Ta2V4RhNi (Pm)

This crystal was modelled from V6RhNi (Pm-3; itself a constructed crystal) by replacing 33.3% of the V by Ta in an ordered pattern.

r2SCAN: meta-GGA DFT (our DFT code), gave the structure
PET-OMat-S: machine-learned potential, relaxed for itself
AM05: plane-wave DFT (VASP), at the r2SCAN geometry

Computing times, on virtual CPUs of a shared AMD EPYC server
Method | k-points | One run
r2SCAN (our DFT code) | 8×8×8 | 3.3 min on 1 CPU
AM05 (VASP) | 8×8×8 | not given
LAK (VASP) | 8×8×8 | not given
PET-OMat-S | n/a | under 1 s on 1 CPU
One run is the wall time to compute the 8-atom cell from scratch, at fixed geometry with those k-points, plus any analysis of its bands, orbitals and charges, which differs between methods.

The properties listed below are for a state with no moment on Ni. The density of states is a broadened average over interpolated bands, and can be 20% or more from the value at the Fermi level itself.

The crystal is monoclinic, Pm (No. 6), with a = 4.851 Å, b = 4.806 Å, c = 4.878 Å, β = 90.3°. Its sites are Ta 1b (0.758, 1/2, 0.997), 1a (0.492, 0, 0.249); V 1b (0.254, 1/2, 0.994), 1a (0.492, 0, 0.751), 2c (0.002, 0.246, 0.506); Ni 1a (0.001, 0, 0.997); Rh 1b (0.499, 1/2, 0.501).

Property | r2SCAN | PET-OMat-S | AM05
Formation energy (eV/atom) | −0.211 | −0.183 | n/a
Volume per atom (Å³) | 14.22 | 14.44 | n/a
Bulk modulus (GPa) | 221 | 196 | n/a
Density of states within 0.4 eV of E_F (states/eV per atom) | 1.00 | n/a | 1.08
Shear modulus (GPa) | 102 | 87 | n/a
Debye temperature from elasticity (K) | 425 | 394 | n/a

It has no band gap in r2SCAN, and the states at the Fermi level are mainly V d.

At 0 K, PBEsol in our DFT code finds no imaginary vibration at the zone centre. Its r2SCAN energy of mixing from V6RhNi and Ta6RhNi in the Pm-3 structure is +35 meV/atom.